Relaxed structures: I4/mmm TiAl3(001) on F-43m GaAs(110)

3 cells of TiAl3(001) on 2 of GaAs(110), with [100] along [1-10]; the film is strained by +4.7% and −1.3% in the plane and −0.3% along its normal. The learned potential PET-MAD placed the film on the substrate, for up to three pairs of terminations. DFT then relaxed up to 6 Å on each side of the interface, with the rest of the substrate held and the rest of the film rigid, and the same atoms of each slab alone.

The interface (27 Al, 24 As, 24 Ga and 9 Ti atoms), relaxed in r2SCAN+rVV10:
84
Lattice="3.9949 0 0 0 11.2994 0 0 0 48" pbc="T T F"
As 3.987 1.229 6.61
As 3.987 6.878 6.61
Ga 1.99 2.421 7.279
Ga 1.99 8.071 7.279
Ga 3.994 0.015 8.764
Ga 3.994 5.665 8.764
As 1.995 4.246 8.864
As 1.995 9.896 8.864
As 3.994 1.387 10.83
As 3.994 7.037 10.83
Ga 1.997 2.811 10.861
Ga 1.997 8.46 10.861
Ga 0 0 12.843
As 1.998 4.237 12.843
Ga 0 5.65 12.843
As 1.998 9.887 12.843
As 0 1.412 14.84
Ga 1.998 2.825 14.84
As 0 7.062 14.84
Ga 1.998 8.475 14.84
Ga 0 0 16.838
As 1.998 4.237 16.838
Ga 0 5.65 16.838
As 1.998 9.887 16.838
As 0 1.412 18.835
Ga 1.998 2.825 18.835
As 0 7.062 18.835
Ga 1.998 8.475 18.835
Ga 0 0 20.833
As 1.998 4.237 20.833
Ga 0 5.65 20.833
As 1.998 9.887 20.833
As 0 1.412 22.83
Ga 1.998 2.825 22.83
As 0 7.062 22.83
Ga 1.998 8.475 22.83
As 1.959 4.264 24.808
Ga 3.959 5.662 24.821
Ga 0.042 11.279 24.817
As 2.04 9.871 24.852
As 0.005 1.42 26.786
Ga 2.033 2.882 26.806
As 3.99 7.001 26.85
Ga 1.929 8.455 26.859
Ga 3.366 0.454 28.938
Ga 0.772 5.751 28.86
As 1.267 9.712 28.93
As 2.823 3.964 28.961
Al 1.007 7.79 30.759
Ti 3.092 9.722 30.786
Ti 3.014 2.186 30.937
Ti 2.919 5.867 30.873
Al 1.087 0.363 31.031
Al 0.974 3.984 31.137
Al 3.008 7.802 32.941
Al 3.034 0.268 33.025
Al 0.999 5.973 33.016
Al 1.028 9.654 32.971
Al 1.017 2.137 33.099
Al 2.985 4.04 33.058
Ti 1.019 0.245 35.128
Ti 1.008 4.051 35.138
Al 3.005 5.937 35.126
Ti 1.013 7.807 35.116
Al 3.015 9.67 35.101
Al 3.011 2.148 35.161
Al 1.013 2.151 37.232
Al 1.013 5.917 37.232
Al 1.013 9.683 37.232
Al 3.009 0.27 37.255
Al 3.009 4.036 37.255
Al 3.009 7.803 37.255
Al 1.015 0.272 39.312
Al 1.015 4.038 39.312
Al 1.015 7.805 39.312
Ti 3.014 2.153 39.386
Ti 3.014 5.92 39.386
Ti 3.014 9.686 39.386
Al 3.014 0.271 41.402
Al 1.013 2.156 41.4
Al 3.014 4.038 41.402
Al 1.013 5.922 41.4
Al 3.014 7.804 41.402
Al 1.013 9.689 41.4

The strained slab of I4/mmm TiAl3(001) alone (27 Al and 9 Ti atoms), relaxed in r2SCAN+rVV10:
36
Lattice="3.9949 0 0 0 11.2994 0 0 0 24" pbc="T T F"
Al 1.01 0.278 6.736
Al 1.01 4.044 6.736
Al 1.01 7.811 6.736
Ti 3.008 2.161 6.789
Ti 3.008 5.928 6.789
Ti 3.008 9.694 6.789
Al 3.008 0.278 8.869
Al 1.01 2.161 8.881
Al 3.008 4.045 8.868
Al 1.01 5.928 8.881
Al 3.008 7.811 8.869
Al 1.01 9.694 8.881
Ti 1.01 0.278 11.025
Al 3.008 2.161 10.986
Ti 1.01 4.045 11.025
Al 3.008 5.928 10.986
Ti 1.01 7.811 11.025
Al 3.008 9.694 10.986
Al 3.006 0.279 13.138
Al 1.01 2.16 13.114
Al 3.006 4.046 13.138
Al 1.01 5.926 13.114
Al 3.006 7.812 13.138
Al 1.01 9.693 13.114
Al 1.012 0.281 15.195
Al 1.012 4.048 15.195
Al 1.012 7.814 15.195
Ti 3.01 2.163 15.268
Ti 3.01 5.929 15.268
Ti 3.01 9.695 15.268
Al 3.011 0.281 17.285
Al 1.01 2.165 17.283
Al 3.011 4.047 17.285
Al 1.01 5.932 17.283
Al 3.011 7.814 17.285
Al 1.01 9.698 17.283

The interface (27 Al, 24 As, 24 Ga and 9 Ti atoms), relaxed in r2SCAN+rVV10:
84
Lattice="3.9949 0 0 0 11.2994 0 0 0 50.4" pbc="T T F"
As 3.987 1.229 7.688
As 3.987 6.878 7.688
Ga 1.99 2.421 8.357
Ga 1.99 8.071 8.357
Ga 3.994 0.015 9.842
Ga 3.994 5.665 9.842
As 1.995 4.246 9.942
As 1.995 9.896 9.942
As 3.994 1.387 11.908
Ga 1.997 2.811 11.939
As 3.994 7.037 11.908
Ga 1.997 8.46 11.939
Ga 0 0 13.921
As 1.998 4.237 13.921
Ga 0 5.65 13.921
As 1.998 9.887 13.921
As 0 1.412 15.918
Ga 1.998 2.825 15.918
As 0 7.062 15.918
Ga 1.998 8.475 15.918
Ga 0 0 17.916
As 1.998 4.237 17.916
Ga 0 5.65 17.916
As 1.998 9.887 17.916
As 0 1.412 19.913
Ga 1.998 2.825 19.913
As 0 7.062 19.913
Ga 1.998 8.475 19.913
Ga 0 0 21.911
As 1.998 4.237 21.911
Ga 0 5.65 21.911
As 1.998 9.887 21.911
As 0 1.412 23.908
Ga 1.998 2.825 23.908
As 0 7.062 23.908
Ga 1.998 8.475 23.908
As 1.993 4.24 25.909
Ga 0.006 5.646 25.898
As 1.994 9.89 25.908
Ga 3.982 11.293 25.895
As 3.869 1.417 27.877
Ga 1.861 2.818 27.896
As 0.11 7.08 27.873
Ga 2.114 8.479 27.901
As 2.032 4.207 29.916
Ga 3.829 5.839 29.938
As 2.002 9.842 29.948
Ga 0.128 0.19 29.951
Al 2.9 3.115 32.127
Al 0.945 1.274 32.168
Al 1.018 5.073 32.242
Al 3.139 6.99 32.161
Al 1.086 8.87 32.16
Al 3.002 10.756 32.314
Ti 0.96 3.173 34.122
Ti 1.091 6.969 34.137
Al 3.021 5.072 34.201
Ti 1.02 10.715 34.19
Al 2.987 1.31 34.295
Al 3.054 8.831 34.259
Al 1.004 1.31 36.299
Al 3.01 3.206 36.311
Al 1.024 5.066 36.286
Al 3.03 6.938 36.306
Al 1.039 8.832 36.297
Al 3.02 10.712 36.327
Ti 3.019 1.302 38.4
Ti 3.019 5.069 38.4
Ti 3.019 8.835 38.4
Al 1.02 3.185 38.464
Al 1.02 6.952 38.464
Al 1.02 10.718 38.464
Al 1.02 1.299 40.605
Al 3.018 3.185 40.587
Al 1.02 5.066 40.605
Al 3.018 6.952 40.587
Al 1.02 8.832 40.605
Al 3.018 10.718 40.587
Ti 1.02 3.178 42.63
Ti 1.02 6.944 42.63
Ti 1.02 10.711 42.63
Al 3.018 1.296 42.735
Al 3.018 5.063 42.735
Al 3.018 8.829 42.735

The strained slab of I4/mmm TiAl3(001) alone (27 Al and 9 Ti atoms), relaxed in r2SCAN+rVV10:
36
Lattice="3.9949 0 0 0 11.2994 0 0 0 24" pbc="T T F"
Al 1.024 1.319 6.732
Al 3.021 3.202 6.73
Al 1.024 5.085 6.732
Al 3.021 6.969 6.73
Al 1.024 8.852 6.732
Al 3.021 10.735 6.73
Ti 1.024 3.202 8.707
Ti 1.024 6.969 8.707
Ti 1.024 10.735 8.707
Al 3.021 1.319 8.823
Al 3.021 5.086 8.823
Al 3.021 8.852 8.823
Al 1.023 1.319 10.85
Al 1.023 5.085 10.85
Al 1.023 8.852 10.85
Al 3.02 3.202 10.869
Al 3.02 6.969 10.869
Al 3.02 10.735 10.869
Ti 3.02 1.319 12.954
Al 1.021 3.202 13.018
Ti 3.02 5.086 12.954
Al 1.021 6.969 13.018
Ti 3.02 8.852 12.954
Al 1.021 10.735 13.018
Al 3.019 3.202 15.141
Al 3.019 6.968 15.141
Al 3.019 10.735 15.141
Al 1.021 1.316 15.159
Al 1.021 5.083 15.159
Al 1.021 8.849 15.159
Ti 1.021 3.195 17.185
Ti 1.021 6.961 17.185
Ti 1.021 10.728 17.185
Al 3.019 1.313 17.289
Al 3.019 5.08 17.289
Al 3.019 8.846 17.289
